Relaxed structures from a DFT study of Al(C2H5)F2 adsorbed on Al/Rh-terminated RhAl(110)

They can include metastable forms and reference structures, such as a clean host or a free molecule. Learned potentials proposed many of the starting structures, and made any amorphous part.

A slab (Al33C2F2H5Rh32), relaxed in rev-vdW-DF2 with the first 32 atoms held:
74
Lattice="10.3569 0 0 -3.4523 9.7646 0 0 0 25" pbc="T T F"
Rh 0.863 1.221 6
Al 3.452 1.221 6
Rh 6.042 1.221 6
Al 8.631 1.221 6
Al 0 3.662 6
Rh 2.589 3.662 6
Al 5.178 3.662 6
Rh 7.768 3.662 6
Rh -0.863 6.103 6
Al 1.726 6.103 6
Rh 4.315 6.103 6
Al 6.905 6.103 6
Al -1.726 8.544 6
Rh 0.863 8.544 6
Al 3.452 8.544 6
Rh 6.042 8.544 6
Al 0 0 8.114
Rh 2.589 0 8.114
Al 5.178 0 8.114
Rh 7.768 0 8.114
Rh -0.863 2.441 8.114
Al 1.726 2.441 8.114
Rh 4.315 2.441 8.114
Al 6.905 2.441 8.114
Al -1.726 4.882 8.114
Rh 0.863 4.882 8.114
Al 3.452 4.882 8.114
Rh 6.042 4.882 8.114
Rh -2.589 7.324 8.114
Al 0 7.324 8.114
Rh 2.589 7.324 8.114
Al 5.179 7.324 8.114
Rh 0.862 1.216 10.203
Al 3.456 1.226 10.237
Rh 6.045 1.218 10.17
Al 8.643 1.227 10.238
Al 0.002 3.66 10.243
Rh 2.583 3.666 10.186
Al 5.175 3.656 10.237
Rh 7.766 3.662 10.181
Rh -0.853 6.096 10.177
Al 1.728 6.101 10.243
Rh 4.319 6.106 10.203
Al 6.899 6.107 10.24
Al -1.732 8.548 10.24
Rh 0.862 8.546 10.181
Al 3.45 8.53 10.238
Rh 6.037 8.547 10.211
Rh 2.604 0.008 12.236
Rh -0.866 2.448 12.24
Rh 4.314 2.442 12.24
Rh 6.039 4.865 12.236
Rh -2.578 7.316 12.216
Rh 2.582 7.324 12.24
Rh 7.753 0.01 12.256
Rh 0.859 4.885 12.253
Al 5.202 0.018 12.45
Al 1.73 2.444 12.43
Al 6.895 2.412 12.45
Al 3.451 4.877 12.43
Al 8.625 4.878 12.412
Al 0.002 7.33 12.412
Al 0.025 0.008 12.646
Al 5.179 7.297 12.645
F 5.143 7.546 14.532
F 6.681 9.724 14.533
Al 4.878 9.365 14.621
C 7.572 0.131 16.343
H 7.527 1.235 16.374
H 3.069 9.556 16.374
H 4.932 8.252 17.552
C 4.901 9.351 17.551
H 5.943 9.706 17.554
H 4.448 9.665 18.505

A slab (Al33C2F2H5Rh32), relaxed in rev-vdW-DF2 with the first 32 atoms held:
74
Lattice="10.3569 0 0 -3.4523 9.7646 0 0 0 25" pbc="T T F"
Rh 0.863 1.221 6
Al 3.452 1.221 6
Rh 6.042 1.221 6
Al 8.631 1.221 6
Al 0 3.662 6
Rh 2.589 3.662 6
Al 5.178 3.662 6
Rh 7.768 3.662 6
Rh -0.863 6.103 6
Al 1.726 6.103 6
Rh 4.315 6.103 6
Al 6.905 6.103 6
Al -1.726 8.544 6
Rh 0.863 8.544 6
Al 3.452 8.544 6
Rh 6.042 8.544 6
Al 0 0 8.114
Rh 2.589 0 8.114
Al 5.178 0 8.114
Rh 7.768 0 8.114
Rh -0.863 2.441 8.114
Al 1.726 2.441 8.114
Rh 4.315 2.441 8.114
Al 6.905 2.441 8.114
Al -1.726 4.882 8.114
Rh 0.863 4.882 8.114
Al 3.452 4.882 8.114
Rh 6.042 4.882 8.114
Rh -2.589 7.324 8.114
Al 0 7.324 8.114
Rh 2.589 7.324 8.114
Al 5.179 7.324 8.114
Rh 0.86 1.223 10.17
Al 3.448 1.216 10.238
Rh 6.043 1.225 10.202
Al 8.617 1.214 10.237
Al 0.002 3.677 10.237
Rh 2.59 3.66 10.181
Al 5.184 3.658 10.24
Rh 7.772 3.659 10.21
Rh -0.867 6.101 10.203
Al 1.725 6.104 10.243
Rh 4.305 6.11 10.178
Al 6.91 6.098 10.24
Rh 0.869 8.54 10.186
Al 3.45 8.545 10.243
Rh 6.043 8.544 10.181
Al -1.723 8.55 10.237
Rh 2.589 0.001 12.241
Rh 4.302 2.434 12.237
Rh 0.87 4.882 12.24
Rh 6.031 4.889 12.217
Rh -2.587 7.341 12.236
Rh 4.317 9.759 12.24
Rh -0.851 2.434 12.252
Rh 2.593 7.321 12.254
Al 0.008 0.031 12.447
Al 3.45 4.875 12.414
Al 0.001 7.329 12.43
Al 5.184 7.328 12.412
Al 1.722 9.762 12.43
Al 1.701 2.425 12.452
Al -1.728 4.91 12.641
Al 6.88 2.433 12.653
F 7.142 2.478 14.548
F 8.671 4.664 14.53
Al 8.937 2.847 14.618
H 1.46 1.878 15.534
H 1.255 3.548 16.092
C -0.555 2.315 16.293
C 0.969 2.504 16.299
H 9.546 1.261 16.497
H -1.019 2.904 17.104
H 1.416 2.231 17.268

A slab (Al33C2F2H5Rh32), relaxed in rev-vdW-DF2 with the first 32 atoms held:
74
Lattice="10.3569 0 0 -3.4523 9.7646 0 0 0 25" pbc="T T F"
Rh 0.863 1.221 6
Al 3.452 1.221 6
Rh 6.042 1.221 6
Al 8.631 1.221 6
Al 0 3.662 6
Rh 2.589 3.662 6
Al 5.178 3.662 6
Rh 7.768 3.662 6
Rh -0.863 6.103 6
Al 1.726 6.103 6
Rh 4.315 6.103 6
Al 6.905 6.103 6
Al -1.726 8.544 6
Rh 0.863 8.544 6
Al 3.452 8.544 6
Rh 6.042 8.544 6
Al 0 0 8.114
Rh 2.589 0 8.114
Al 5.178 0 8.114
Rh 7.768 0 8.114
Rh -0.863 2.441 8.114
Al 1.726 2.441 8.114
Rh 4.315 2.441 8.114
Al 6.905 2.441 8.114
Al -1.726 4.882 8.114
Rh 0.863 4.882 8.114
Al 3.452 4.882 8.114
Rh 6.042 4.882 8.114
Rh -2.589 7.324 8.114
Al 0 7.324 8.114
Rh 2.589 7.324 8.114
Al 5.179 7.324 8.114
Rh 0.861 1.223 10.17
Al 3.449 1.216 10.237
Rh 6.043 1.225 10.203
Al 8.618 1.214 10.237
Al 0.003 3.677 10.236
Rh 2.59 3.66 10.181
Al 5.185 3.658 10.241
Rh 7.772 3.659 10.209
Rh -0.866 6.101 10.202
Al 1.725 6.105 10.243
Rh 4.306 6.11 10.178
Al 6.911 6.098 10.241
Al -1.722 8.549 10.238
Rh 0.87 8.54 10.186
Al 3.451 8.545 10.243
Rh 6.044 8.544 10.181
Rh 2.59 0 12.241
Rh 4.301 2.433 12.237
Rh 0.87 4.882 12.24
Rh 6.033 4.889 12.218
Rh -2.586 7.339 12.237
Rh 4.319 9.758 12.24
Rh -0.85 2.433 12.25
Rh 2.594 7.321 12.254
Al 1.702 2.424 12.446
Al 3.451 4.876 12.412
Al 0.001 7.328 12.43
Al 5.185 7.328 12.413
Al 1.723 9.762 12.43
Al 0.008 0.03 12.451
Al 6.88 2.433 12.649
Al -1.727 4.908 12.653
F 7.137 2.471 14.538
F 8.679 4.647 14.548
Al 8.939 2.833 14.617
H 0.626 0.566 15.504
H 9.371 0.059 16.041
C -0.151 0.743 16.267
C -0.602 2.211 16.286
H 0.254 2.871 16.513
H 9.02 2.377 17.094
H 0.274 0.429 17.233

A slab (Al33C2F2H5Rh32), relaxed in rev-vdW-DF2 with the first 32 atoms held:
74
Lattice="10.3569 0 0 -3.4523 9.7646 0 0 0 25" pbc="T T F"
Rh 0.863 1.221 6
Al 3.452 1.221 6
Rh 6.042 1.221 6
Al 8.631 1.221 6
Al 0 3.662 6
Rh 2.589 3.662 6
Al 5.178 3.662 6
Rh 7.768 3.662 6
Rh -0.863 6.103 6
Al 1.726 6.103 6
Rh 4.315 6.103 6
Al 6.905 6.103 6
Al -1.726 8.544 6
Rh 0.863 8.544 6
Al 3.452 8.544 6
Rh 6.042 8.544 6
Al 0 0 8.114
Rh 2.589 0 8.114
Al 5.178 0 8.114
Rh 7.768 0 8.114
Rh -0.863 2.441 8.114
Al 1.726 2.441 8.114
Rh 4.315 2.441 8.114
Al 6.905 2.441 8.114
Al -1.726 4.882 8.114
Rh 0.863 4.882 8.114
Al 3.452 4.882 8.114
Rh 6.042 4.882 8.114
Rh -2.589 7.324 8.114
Al 0 7.324 8.114
Rh 2.589 7.324 8.114
Al 5.179 7.324 8.114
Rh 0.856 1.22 10.186
Al 3.45 1.214 10.248
Rh 6.039 1.225 10.192
Al -0.005 3.655 10.231
Rh 2.596 3.662 10.195
Rh 7.769 3.655 10.187
Rh -0.864 6.109 10.194
Al 1.719 6.093 10.236
Rh 4.312 6.104 10.177
Al 6.9 6.098 10.247
Rh 0.865 8.541 10.177
Rh 6.047 8.543 10.192
Al 3.473 8.573 10.205
Al 8.63 1.22 10.251
Al 5.17 3.669 10.252
Al -1.716 8.538 10.252
Rh 0.854 4.868 12.207
Rh 6.02 4.878 12.249
Rh 2.604 7.347 12.207
Rh -0.86 9.742 12.249
Rh 4.311 9.757 12.25
Rh 4.303 2.449 12.255
Rh 9.493 2.439 12.254
Rh -2.577 7.315 12.254
Al 1.734 2.426 12.412
Al 6.894 2.434 12.428
Al 8.614 4.884 12.411
Al 5.163 7.298 12.436
Al 1.708 9.742 12.439
Al 6.904 9.752 12.426
Al 3.451 4.899 12.744
Al 0.013 7.326 12.743
F 2.956 5.207 14.589
F 0.465 6.948 14.593
Al 2.307 6.937 14.598
H 4.566 9.007 15.287
H 5.111 7.451 15.943
C 4.422 8.294 16.119
C 2.962 7.831 16.215
H 2.301 8.691 16.422
H 4.759 8.802 17.037
H 2.836 7.136 17.064

A slab (Al33C2F2H5Rh32), relaxed in rev-vdW-DF2 with the first 32 atoms held:
74
Lattice="10.3569 0 0 -3.4523 9.7646 0 0 0 25" pbc="T T F"
Rh 0.863 1.221 6
Al 3.452 1.221 6
Rh 6.042 1.221 6
Al 8.631 1.221 6
Al 0 3.662 6
Rh 2.589 3.662 6
Al 5.178 3.662 6
Rh 7.768 3.662 6
Rh -0.863 6.103 6
Al 1.726 6.103 6
Rh 4.315 6.103 6
Al 6.905 6.103 6
Al -1.726 8.544 6
Rh 0.863 8.544 6
Al 3.452 8.544 6
Rh 6.042 8.544 6
Al 0 0 8.114
Rh 2.589 0 8.114
Al 5.178 0 8.114
Rh 7.768 0 8.114
Rh -0.863 2.441 8.114
Al 1.726 2.441 8.114
Rh 4.315 2.441 8.114
Al 6.905 2.441 8.114
Al -1.726 4.882 8.114
Rh 0.863 4.882 8.114
Al 3.452 4.882 8.114
Rh 6.042 4.882 8.114
Rh -2.589 7.324 8.114
Al 0 7.324 8.114
Rh 2.589 7.324 8.114
Al 5.179 7.324 8.114
Rh 0.862 1.222 10.181
Al 3.45 1.206 10.237
Rh 6.037 1.224 10.21
Al 8.625 1.224 10.24
Al 0.004 3.667 10.237
Rh 2.592 3.66 10.17
Al 5.192 3.669 10.237
Rh 7.767 3.658 10.203
Rh -0.869 6.107 10.186
Al 1.723 6.098 10.238
Rh 4.313 6.104 10.181
Al 6.907 6.102 10.243
Al -1.724 8.543 10.243
Rh 0.866 8.547 10.202
Al 3.446 8.549 10.241
Rh 6.052 8.537 10.178
Rh 2.583 0 12.24
Rh -0.847 2.449 12.236
Rh 0.863 4.883 12.241
Rh 6.039 4.889 12.24
Rh 2.587 7.309 12.237
Rh 4.324 9.757 12.218
Rh 4.304 2.45 12.251
Rh 7.764 7.327 12.254
Al 0.002 0.007 12.412
Al 1.752 2.459 12.447
Al -1.721 4.886 12.43
Al -0.001 7.319 12.43
Al 5.173 7.319 12.414
Al 3.445 4.854 12.451
Al 6.931 2.449 12.643
Al 1.727 9.74 12.656
F 6.684 2.409 14.531
F 5.129 0.24 14.551
Al 4.881 2.055 14.617
H 3.068 4.492 15.529
H 4.719 4.808 16.094
C 4.097 2.707 16.289
C 3.811 4.216 16.297
H 3.171 2.14 16.486
H 4.795 2.444 17.104
H 3.41 4.556 17.264
